Relaxed surfaces of BiSc3Ru4 (Im-3m)

Miller indices refer to the conventional cell with roughly a = 6.4 Å. A slab's termination, or an adsorbate's site, needn't be the most stable one. Unless it was free, the lattice is the bulk crystal's, which may come from another functional.

A (110) slab (3 Bi, 12 Ru and 9 Sc atoms), relaxed in r2SCAN+rVV10 with the first 8 atoms held:
24
Lattice="5.545 0 0 -1.8483 5.2278 0 0 0 26.2186" pbc="T T F"
Ru 0.924 1.307 11.977
Sc 3.697 1.307 11.977
Sc 0 3.921 11.977
Ru 2.772 3.921 11.977
Bi 0 0 14.241
Ru 2.772 0 14.241
Ru -0.924 2.614 14.241
Sc 1.848 2.614 14.241
Sc 3.574 1.394 7.441
Sc 0.123 3.834 7.441
Ru 0.817 1.155 7.53
Ru 2.88 4.073 7.53
Sc 0 0 9.73
Ru 2.772 0 9.688
Ru -0.924 2.614 9.688
Bi 1.848 2.614 9.725
Ru 0.929 1.314 16.513
Sc 3.681 1.318 16.51
Sc 0.016 3.91 16.51
Ru 2.768 3.914 16.513
Ru 2.772 0 18.642
Ru -0.924 2.614 18.642
Sc 0 0 18.711
Bi 1.848 2.614 18.942

A (100) slab (4 Bi, 16 Ru and 12 Sc atoms), relaxed in r2SCAN+rVV10 with the first 16 atoms held:
32
Lattice="6.4028 0 0 0 6.4028 0 0 0 26.1048" pbc="T T F"
Ru 1.601 1.601 10.651
Ru 4.802 1.601 10.651
Ru 1.601 4.802 10.651
Ru 4.802 4.802 10.651
Bi 0 0 12.252
Sc 3.201 0 12.252
Sc 0 3.201 12.252
Sc 3.201 3.201 12.252
Ru 1.601 1.601 13.853
Ru 4.802 1.601 13.853
Ru 1.601 4.802 13.853
Ru 4.802 4.802 13.853
Sc 0 0 15.453
Sc 3.201 0 15.453
Sc 0 3.201 15.453
Bi 3.201 3.201 15.453
Ru 1.262 1.262 7.551
Ru 5.141 1.262 7.551
Ru 1.262 5.141 7.551
Ru 5.141 5.141 7.551
Bi 3.201 3.201 8.744
Sc 3.201 0 9.059
Sc 0 3.201 9.059
Sc 0 0 9.359
Ru 1.595 1.595 17.16
Ru 4.808 1.595 17.16
Ru 1.595 4.808 17.16
Ru 4.808 4.808 17.16
Sc 3.201 3.201 18.443
Sc 3.201 0 18.608
Sc 0 3.201 18.608
Bi 0 0 18.896

A (211) slab (4 Bi, 16 Ru and 12 Sc atoms), relaxed in r2SCAN+rVV10:
32
Lattice="5.545 0 0 0 9.0549 0 0 0 25.3557" pbc="T T F"
Sc 0.025 2.211 7.648
Ru 2.766 2.4 7.792
Bi 3.689 8.938 8.585
Ru 1.054 4.353 8.814
Sc 3.812 4.57 8.799
Ru 0.908 0.097 8.861
Sc 1.785 6.793 9.985
Ru 4.634 6.837 10.025
Ru 4.633 2.258 10.132
Sc 1.9 2.245 10.184
Ru 2.788 9.052 11.349
Sc 5.528 0.014 11.362
Bi 0 4.533 11.402
Ru 2.786 4.541 11.36
Ru 0.934 6.799 12.609
Sc 3.68 6.795 12.595
Ru 0.914 2.271 12.746
Sc 3.713 2.268 12.761
Bi 1.848 0.006 13.953
Ru 4.608 0.013 13.995
Sc 1.866 4.541 13.994
Ru 4.606 4.524 14.007
Ru 2.76 6.786 15.224
Sc 5.493 6.772 15.172
Ru 2.759 2.309 15.331
Sc 0.063 2.265 15.371
Ru 0.941 4.624 16.495
Ru 0.795 8.881 16.541
Sc 3.582 0.043 16.556
Bi 3.705 4.411 16.771
Ru 4.628 6.928 17.564
Sc 1.823 6.738 17.708

A (411) slab (7 Bi, 28 Ru and 21 Sc atoms), relaxed in r2SCAN+rVV10 with the first 20 atoms held:
56
Lattice="9.0549 0 0 -4.5274 9.6042 0 0 0 25.464" pbc="T T F"
Sc 2.264 1.067 11.223
Sc 6.791 1.067 11.223
Ru 0 5.869 11.223
Ru 4.527 5.869 11.223
Bi 0 3.201 11.977
Sc 4.527 3.201 11.977
Ru -2.264 8.003 11.977
Ru 2.264 8.003 11.977
Ru 0 0.534 12.732
Ru 4.527 0.534 12.732
Sc -2.264 5.336 12.732
Sc 2.264 5.336 12.732
Ru 2.264 2.668 13.487
Ru 6.791 2.668 13.487
Sc 0 7.47 13.487
Bi 4.527 7.47 13.487
Sc 2.264 0 14.241
Sc 6.791 0 14.241
Ru 0 4.802 14.241
Ru 4.527 4.802 14.241
Bi 4.495 9.549 7.367
Sc 0.057 9.266 7.64
Ru -2.081 5.133 7.76
Sc 6.827 2.236 8.218
Sc 2.248 2.01 8.269
Ru -0.189 6.785 8.377
Ru 4.711 6.999 8.355
Bi 4.478 4.283 8.843
Ru -2.255 9.109 8.939
Ru 2.277 9.116 8.942
Sc 0 4.267 9.055
Ru 4.54 1.594 9.594
Sc 2.299 6.442 9.577
Ru 0.006 1.619 9.65
Sc -2.295 6.448 9.851
Ru 2.279 3.706 10.398
Ru 6.779 3.723 10.429
Bi 0.026 8.547 10.523
Sc 4.51 8.548 10.46
Sc -0.004 2.179 14.888
Bi 4.536 2.12 15.016
Ru 2.269 6.96 15.015
Ru -2.223 6.956 15.067
Sc 2.215 4.266 15.778
Ru 0.032 9.073 15.783
Ru 4.56 9.173 15.808
Sc 6.734 4.194 15.851
Sc 4.567 6.453 16.428
Ru 2.214 1.485 16.496
Ru 6.86 1.453 16.471
Bi -0.003 6.372 16.626
Ru 4.369 3.892 17.068
Sc -2.121 8.726 17.223
Sc 2.298 8.47 17.288
Ru -0.008 1.376 17.423
Ru 2.532 5.847 17.709

A (110) slab (2 Bi, 8 Ru and 6 Sc atoms), relaxed in RPBE with the first 8 atoms held:
16
Lattice="5.6413 0 0 -1.8804 5.3186 0 0 0 21.8091" pbc="T T F"
Ru 0.94 1.33 9.753
Sc 3.761 1.33 9.753
Sc 0 3.989 9.753
Ru 2.821 3.989 9.753
Sc 0 0 12.056
Ru 2.821 0 12.056
Ru -0.94 2.659 12.056
Bi 1.88 2.659 12.056
Bi 0 0 7.255
Sc 1.88 2.659 7.532
Ru 2.821 0 7.611
Ru -0.94 2.659 7.611
Ru 0.825 1.166 14.272
Sc 3.642 1.414 14.332
Sc 0.119 3.905 14.332
Ru 2.936 4.152 14.272

A (110) slab (2 Bi, 8 Ru and 6 Sc atoms), relaxed in RPBE with the first 8 atoms held:
16
Lattice="5.6413 0 0 -1.8804 5.3186 0 0 0 21.8091" pbc="T T F"
Bi 0 0 6.005
Sc 1.88 2.659 6.282
Ru 2.821 0 6.361
Ru -0.94 2.659 6.361
Ru 0.94 1.33 8.503
Sc 3.761 1.33 8.503
Sc 0 3.989 8.503
Ru 2.821 3.989 8.503
Sc 0 0 10.752
Bi 1.88 2.659 10.79
Ru 2.821 0 10.867
Ru -0.94 2.659 10.867
Ru 0.76 1.075 13.014
Ru 3.001 4.244 13.014
Sc 3.563 1.469 13.131
Sc 0.198 3.849 13.131

A (110) slab (2 Bi, 8 Ru and 6 Sc atoms), relaxed in RPBE with the first 8 atoms held:
16
Lattice="5.6413 0 0 -1.8804 5.3186 0 0 0 21.8091" pbc="T T F"
Sc 3.642 1.414 6.227
Sc 0.119 3.905 6.227
Ru 0.825 1.166 6.287
Ru 2.936 4.152 6.287
Sc 0 0 8.503
Ru 2.821 0 8.503
Ru -0.94 2.659 8.503
Bi 1.88 2.659 8.503
Ru 0.939 1.328 10.808
Sc 3.786 1.312 10.82
Sc -0.025 4.007 10.82
Ru 2.822 3.991 10.808
Ru 2.821 0 12.956
Ru -0.94 2.659 12.956
Sc 1.88 2.659 13.021
Bi 0 0 13.316

A (110) slab with N added as an adsorbate (2 Bi, 1 N, 8 Ru and 6 Sc atoms), relaxed in RPBE with the first 8 atoms held:
17
Lattice="5.6413 0 0 -1.8804 5.3186 0 0 0 21.8091" pbc="T T F"
Bi 0 0 6.005
Sc 1.88 2.659 6.282
Ru 2.821 0 6.361
Ru -0.94 2.659 6.361
Ru 0.94 1.33 8.503
Sc 3.761 1.33 8.503
Sc 0 3.989 8.503
Ru 2.821 3.989 8.503
Sc 0 0 10.753
Bi 1.88 2.659 10.769
Ru 2.821 0 10.899
Ru -0.94 2.659 10.899
Ru 0.872 1.233 13.079
Ru 2.889 4.086 13.079
Sc 3.702 1.372 13.154
Sc 0.059 3.947 13.154
N 0 0 14.165

A (110) slab with N added as an adsorbate (2 Bi, 1 N, 8 Ru and 6 Sc atoms), relaxed in RPBE with the first 8 atoms held:
17
Lattice="5.6413 0 0 -1.8804 5.3186 0 0 0 21.8091" pbc="T T F"
Bi 0 0 6.005
Sc 1.88 2.659 6.282
Ru 2.821 0 6.361
Ru -0.94 2.659 6.361
Ru 0.94 1.33 8.503
Sc 3.761 1.33 8.503
Sc 0 3.989 8.503
Ru 2.821 3.989 8.503
Bi 1.88 2.659 10.724
Sc 0 0 10.753
Ru 2.82 0 10.959
Ru -0.94 2.659 10.959
Ru 1.01 1.429 13.131
Ru 2.752 3.891 13.129
Sc 3.826 1.285 13.219
Sc -0.064 4.035 13.219
N 1.881 2.66 14.231
